Relaxed point defects in Hf3GeO8 (I-42m)

Each is one defect in a periodic cell, named by the atoms that it adds and removes. Nearby atoms may have rearranged, and its site needn't be the most stable one. Unless it was free, the lattice is the bulk crystal's, which may come from another functional.

One O vacancy (Ge8Hf24O63), relaxed in r2SCAN:
95
Lattice="-9.9678 0 0 0 -9.9678 0 14.9517 14.9517 10.4422" pbc="T T T"
Hf -9.934 -9.934 0.013
Ge -7.446 -7.446 0.035
Hf -4.976 -4.976 0.01
O -1.364 -8.478 0.914
O -3.554 -6.389 0.925
O -6.389 -3.554 0.925
O -1.381 -3.501 0.915
O -8.478 -1.364 0.914
O -3.501 -1.381 0.915
O -6.39 -8.547 0.952
O -8.547 -6.39 0.952
O -0.999 -5.907 1.645
O -5.907 -0.999 1.645
O -5.971 -5.971 1.711
O -3.993 -3.993 1.661
O 0.991 -3.987 1.678
O -0.95 -0.95 1.662
O -3.987 0.991 1.678
O 0.974 0.974 1.789
Hf -2.544 -5.015 2.629
Hf 2.436 -5.039 2.647
Hf -5.015 -2.544 2.629
Hf -0.052 -2.498 2.62
Hf -2.498 -0.052 2.62
Hf 2.527 -0.09 2.559
Hf -5.039 2.436 2.647
Hf -0.09 2.527 2.559
O -1.535 -3.503 3.549
O 1.51 -1.55 3.53
O -3.503 -1.535 3.549
O -1.55 1.51 3.53
O 3.444 -3.515 3.551
O 3.349 1.465 3.59
O 1.465 3.349 3.59
O -3.515 3.444 3.551
O -1.085 -1.085 4.292
O 3.888 -1.1 4.278
O 5.99 1.062 4.293
O -1.1 3.888 4.278
O 3.886 3.886 4.325
O 1.062 5.99 4.293
O 6.032 6.032 4.287
Ge 0.148 0.148 5.038
Hf -2.474 -2.474 5.211
Ge 4.947 -0.03 5.224
Hf 7.466 2.448 5.237
Ge -0.03 4.947 5.224
Ge 4.973 4.973 5.236
Hf 2.448 7.466 5.237
Hf 2.517 2.517 5.286
O 1.04 -1.11 6.137
O 6.033 -1.088 6.138
O -1.11 1.04 6.137
O -1.088 6.033 6.138
O 3.879 1.04 6.152
O 1.04 3.879 6.152
O 6.028 3.885 6.154
O 3.885 6.028 6.154
O 1.503 1.503 6.877
O 6.469 1.498 6.889
O 3.467 3.467 6.91
O 8.444 3.478 6.887
O 1.498 6.469 6.889
O 6.483 6.483 6.892
O 3.478 8.444 6.887
O 8.412 8.412 6.916
Hf 9.968 2.506 7.82
Hf 7.516 5.018 7.834
Hf 5.018 7.516 7.834
Hf 9.988 7.523 7.797
Hf 2.506 9.968 7.82
Hf 7.523 9.988 7.797
Hf 5.021 2.53 7.854
Hf 2.53 5.021 7.854
O 5.997 4.045 8.779
O 10.979 4.009 8.765
O 4.045 5.997 8.779
O 9.026 5.992 8.773
O 5.992 9.026 8.773
O 10.962 8.999 8.779
O 4.009 10.979 8.765
O 8.999 10.962 8.779
O 11.447 6.404 9.517
O 8.568 8.568 9.544
O 13.542 8.588 9.502
O 6.404 11.447 9.517
O 11.405 11.405 9.513
O 8.588 13.542 9.502
O 13.569 13.569 9.508
O 6.435 6.435 9.56
Hf 10.018 4.997 10.427
Ge 12.48 7.513 10.434
Hf 4.997 10.018 10.427
Ge 7.513 12.48 10.434
Ge 12.486 12.486 10.414
